Relaxed structures from a DFT study of gaseous Ti(C5Me5)(OMe); name: methoxo(pentamethylcyclopentadienyl)titanium

They can include metastable forms and fragments. An ion may have rearranged or come apart. Learned potentials proposed many of the starting structures.

The neutral form of Ti(C5Me5)(OMe) (11 C, 18 H, 1 O and 1 Ti atoms, triplet), relaxed in ωB97X-D3(BJ):
31
pbc="F F F"
Ti 1.04 -0.201 -0.46
C 0.206 -0.198 2.827
C -0.3 -0.002 1.423
C -0.392 1.242 0.728
C 0.038 2.582 1.263
C -1.011 1.001 -0.531
C -1.328 2.039 -1.572
C -1.303 -0.39 -0.622
C -2.003 -1.076 -1.764
C -0.865 -1.014 0.585
C -1.057 -2.461 0.954
H 0.98 0.539 3.086
H -0.611 -0.091 3.562
H 0.642 -1.199 2.966
H 0.911 2.493 1.927
H -0.771 3.053 1.847
H 0.306 3.276 0.453
H -2.332 2.469 -1.41
H -0.609 2.871 -1.548
H -1.313 1.615 -2.587
H -1.66 -2.115 -1.886
H -3.094 -1.109 -1.597
H -1.832 -0.556 -2.717
H -2.019 -2.614 1.474
H -0.262 -2.818 1.626
H -1.058 -3.11 0.066
C 3.975 -0.854 -1.633
O 2.706 -0.562 -1.14
H 3.916 -1.347 -2.621
H 4.523 -1.531 -0.95
H 4.578 0.066 -1.75

The cation of Ti(C5Me5)(OMe) (11 C, 18 H, 1 O and 1 Ti atoms, charge +1, doublet), relaxed in ωB97X-D3(BJ):
31
pbc="F F F"
Ti 0.989 -0.057 -0.495
C -1.622 1.697 -1.777
C -1.133 0.87 -0.62
C -1.226 -0.556 -0.519
C -1.867 -1.475 -1.523
C -0.663 -0.946 0.741
C -0.615 -2.344 1.294
C -0.214 0.241 1.408
C 0.394 0.305 2.783
C -0.51 1.36 0.565
C -0.219 2.799 0.889
H -1.516 1.17 -2.737
H -2.694 1.921 -1.649
H -1.094 2.658 -1.851
H -1.806 -1.076 -2.545
H -2.936 -1.602 -1.285
H -1.411 -2.475 -1.517
H -1.535 -2.551 1.865
H -0.547 -3.1 0.498
H 0.233 -2.488 1.977
H 1.055 1.175 2.902
H -0.402 0.394 3.541
H 0.971 -0.6 3.022
H -1.039 3.219 1.493
H -0.13 3.417 -0.015
H 0.704 2.913 1.477
C 3.822 -0.986 -1.608
O 2.552 -0.653 -1.076
H 4.583 -0.291 -1.222
H 3.795 -0.922 -2.707
H 4.084 -2.012 -1.311

The anion of Ti(C5Me5)(OMe) (11 C, 18 H, 1 O and 1 Ti atoms, charge -1, doublet), relaxed in ωB97X-D3(BJ):
31
pbc="F F F"
Ti 0.981 -0.351 -0.634
C -1.708 -2.261 0.394
C -1.123 -0.875 0.377
C -0.269 -0.316 1.374
C 0.183 -1.001 2.636
C -0.02 1.044 1.024
C 0.758 2.037 1.845
C -0.722 1.322 -0.183
C -0.777 2.654 -0.881
C -1.4 0.139 -0.582
C -2.299 -0.005 -1.779
H -1.014 -2.983 0.85
H -2.654 -2.295 0.969
H -1.922 -2.617 -0.625
H 0.305 -2.084 2.482
H -0.544 -0.858 3.459
H 1.154 -0.613 2.977
H 0.115 2.536 2.596
H 1.586 1.551 2.383
H 1.201 2.82 1.211
H -0.947 2.533 -1.961
H -1.591 3.288 -0.479
H 0.168 3.206 -0.762
H -3.354 0.213 -1.522
H -2.259 -1.026 -2.189
H -2.003 0.679 -2.588
C 3.657 -1.357 -2.092
O 2.501 -0.919 -1.482
H 4.263 -0.509 -2.475
H 3.437 -2.022 -2.954
H 4.298 -1.93 -1.389
